Relaxed surfaces of BiZn2Li3O6 (C2/m)

Miller indices refer to the conventional cell with roughly a = 5.3 Å, b = 9.2 Å, c = 5.2 Å, beta = 109.6°. A slab's termination, or an adsorbate's site, needn't be the most stable one. Unless it was free, the lattice is the bulk crystal's, which may come from another functional.

A (131) slab (5 Bi, 15 Li, 30 O and 10 Zn atoms), relaxed in r2SCAN:
60
Lattice="6.8022 0 0 -2.6212 8.2072 0 0 0 23.2548" pbc="T T F"
O -0.925 3.996 7.032
O 4.286 1.413 7.265
Bi -0.531 2.003 7.312
Li 3.324 3.243 7.289
O 2.69 5.314 7.345
Li -1.649 6.453 7.332
O 0.235 6.901 7.344
O 4.019 8.129 7.285
O 1.497 2.392 7.359
Zn 0.695 4.999 7.356
Zn 2.067 7.544 7.382
Li 2.368 0.601 7.474
O -0.519 1.98 9.397
Bi 2.909 5.37 9.42
O -1.901 6.071 9.435
Li 0.157 6.81 9.394
O 2.105 0.586 9.535
Li 4.29 1.424 9.522
Zn 1.518 2.649 9.463
O 3.533 3.366 9.478
O 0.905 4.671 9.491
O 2.315 7.389 9.505
Zn -2.544 8.13 9.494
Li -1.053 4.059 9.652
O 2.988 5.351 11.548
Bi 2.203 0.585 11.627
O 4.201 1.279 11.635
Li -0.549 1.946 11.626
O 1.607 2.591 11.588
Zn 3.594 3.327 11.638
Li 0.892 4.689 11.627
Zn -1.809 6.052 11.617
Li 2.334 7.432 11.629
O -2.416 8.099 11.62
O -1.204 4.027 11.707
O 0.177 6.787 11.667
Li 2.837 5.319 13.603
O 2.301 0.585 13.719
O -0.53 1.989 13.749
Li -2.505 7.954 13.733
Zn 4.328 1.248 13.761
O 3.686 3.307 13.82
Bi -1.125 4.008 13.835
O 0.879 4.707 13.764
O -1.748 6.013 13.777
Zn 0.266 6.729 13.792
Li 1.627 2.568 13.86
O 2.303 7.398 13.858
Li 2.038 0.57 15.781
Zn -0.282 1.834 15.873
O 1.549 2.477 15.911
Li 3.434 2.925 15.923
O -0.905 4.064 15.91
Zn 1.089 4.379 15.899
O 0.288 6.986 15.895
Bi 2.316 7.375 15.943
O 4.568 1.249 15.97
Li -1.539 6.136 15.966
O -2.501 7.965 15.99
O 2.71 5.382 16.223

A (11-1) slab (3 Bi, 9 Li, 18 O and 6 Zn atoms), relaxed in r2SCAN:
36
Lattice="5.3188 0 0 -1.7815 5.8101 0 0 0 26.0564" pbc="T T F"
O 3.84 2.8 7.305
Zn 0.032 1.855 7.896
Li -0.576 4.637 8.038
O 1.543 0.797 8.341
O 0.974 3.633 8.593
Bi 2.682 2.489 8.979
Li 1.833 5.341 9.463
O 4.334 1.398 9.741
O 3.567 4.274 9.807
Li 0.791 0.408 10.385
Zn 0.02 3.261 10.453
O 1.802 2.267 10.933
O 0.89 5.103 11.152
Li 3.571 1.217 11.716
Zn 2.672 4.021 11.727
O 0.042 0.088 12.421
O -0.854 3.078 12.365
Li 0.893 1.988 13.028
Bi 0.003 4.893 13.028
O 1.745 3.888 13.635
O 2.641 0.899 13.691
Li 3.534 2.759 14.34
Zn 2.653 5.765 14.329
O -0.884 4.683 14.905
O -0.015 1.709 15.123
Zn 1.767 0.716 15.604
Li 0.996 3.568 15.671
O 1.757 5.512 16.25
O 2.771 2.578 16.315
Li 3.491 4.446 16.594
Bi 4.424 1.488 17.078
O 0.813 0.344 17.463
O 0.244 3.179 17.716
Li 0.581 5.149 18.019
Zn 1.755 2.121 18.16
O 3.265 1.176 18.751

A (10-1) slab (5 Bi, 15 Li, 30 O and 10 Zn atoms), relaxed in r2SCAN:
60
Lattice="6.0771 0 0 0 9.2132 0 0 0 23.1943" pbc="T T F"
O 2.901 0 7.272
Li 4.357 1.376 7.323
Zn 1.632 1.488 7.328
O 0.252 3.084 7.252
O 3.077 3.091 7.273
O 0.252 6.129 7.252
O 3.077 6.122 7.273
Zn 1.632 7.725 7.328
Li 4.357 7.838 7.323
O 0.004 0 7.363
Bi 1.682 4.607 7.357
Li 4.619 4.607 7.436
Li 3.005 0 9.392
Bi 6.061 0 9.439
Zn 0.012 3.064 9.434
O 1.505 4.607 9.411
Zn 0.012 6.149 9.434
O 1.443 1.53 9.478
O 4.596 1.528 9.45
Li 3.032 2.915 9.493
O 4.662 4.607 9.483
Li 3.032 6.298 9.493
O 1.443 7.684 9.478
O 4.596 7.685 9.45
O 5.977 0 11.53
Zn 4.518 1.529 11.597
Li 1.479 1.617 11.597
O 3.063 3.094 11.599
O 5.973 3.094 11.596
Li 1.479 4.607 11.597
Bi 4.518 4.607 11.597
O 3.063 6.12 11.599
O 5.973 6.12 11.596
Li 1.479 7.596 11.597
Zn 4.518 7.684 11.597
O 3.059 0 11.665
O 1.516 1.53 13.716
O 4.44 1.528 13.744
Li 6.004 2.915 13.701
O 4.374 4.607 13.711
Li 6.004 6.298 13.701
O 1.516 7.684 13.716
O 4.44 7.685 13.744
Bi 2.975 0 13.755
Li 6.031 0 13.802
Zn 2.946 3.064 13.76
O 1.454 4.607 13.783
Zn 2.946 6.149 13.76
O 2.955 0 15.831
Bi 1.277 4.607 15.837
Li 4.417 4.607 15.759
O 0.058 0 15.922
Li 4.679 1.376 15.871
Zn 1.326 1.488 15.867
O 2.707 3.084 15.943
O 5.959 3.091 15.921
O 2.707 6.129 15.943
O 5.959 6.122 15.921
Zn 1.326 7.725 15.867
Li 4.679 7.838 15.871

A (110) slab (6 Bi, 18 Li, 36 O and 12 Zn atoms), relaxed in r2SCAN:
72
Lattice="6.8022 0 0 0.1447 8.0559 0 0 0 27.6621" pbc="T T F"
Li 5.657 4.04 7.566
O 4.322 0.261 7.714
O 0.734 4.309 7.791
Zn 2.555 4.792 8.048
Zn 6.108 0.703 8.109
O 4.39 5.251 8.065
O 1.114 1.204 8.368
Li 3.539 1.78 8.85
O 5.469 2.543 9.03
Li 0.306 5.898 9.067
O 2.124 6.43 9.219
Bi 4.145 6.977 9.247
Bi 0.698 2.931 9.406
O 2.702 3.44 9.735
O 6.163 7.438 9.776
Li 1.28 0.028 10.153
Li 4.646 3.967 10.299
O 3.474 0.58 10.508
O 0.141 4.6 10.59
Zn 5.438 1.138 10.934
Zn 2.165 5.222 10.95
O 4.143 5.838 11.094
O 0.59 1.796 11.21
Li 6.125 6.313 11.594
Li 2.708 2.319 11.653
O 4.792 2.879 12.041
O 1.496 6.936 12.071
Zn 3.505 7.509 12.297
Zn 6.821 3.5 12.369
O 5.336 0.078 12.736
O 2.04 4.125 12.72
Li 0.732 0.67 13.038
Li 4.189 4.688 13.144
O 2.75 1.19 13.487
O 6.21 5.218 13.503
Bi 4.744 1.771 13.831
Bi 1.415 5.799 13.831
O 6.737 2.353 14.175
O 3.422 6.381 14.159
Li 5.443 6.911 14.518
Li 1.953 2.873 14.624
O 4.152 3.464 14.926
O 0.791 7.473 14.942
Zn 2.667 0.043 15.293
Zn 6.127 4.089 15.365
O 4.696 0.664 15.621
O 1.334 4.663 15.591
Li 6.78 1.224 16.009
Li 3.507 5.286 16.069
O 2.095 1.746 16.452
O 5.489 5.76 16.568
Zn 4.05 2.405 16.728
Zn 0.665 6.377 16.712
O 2.689 6.999 17.072
O 6.014 2.963 17.154
Li 4.987 7.631 17.363
Li 1.406 3.515 17.509
O 6.786 0.103 17.927
O 3.469 4.161 17.886
Bi 1.988 0.611 18.256
Bi 5.487 4.622 18.415
O 0.706 5.169 18.444
O 4.019 1 18.632
Li 2.525 5.701 18.595
Li 5.949 1.763 18.812
O 1.571 2.339 19.294
Zn 3.38 2.84 19.553
O 5.242 6.348 19.597
Zn 0.275 6.806 19.614
O 5.166 3.282 19.948
O 2.096 7.29 19.871
Li 3.975 7.559 20.096
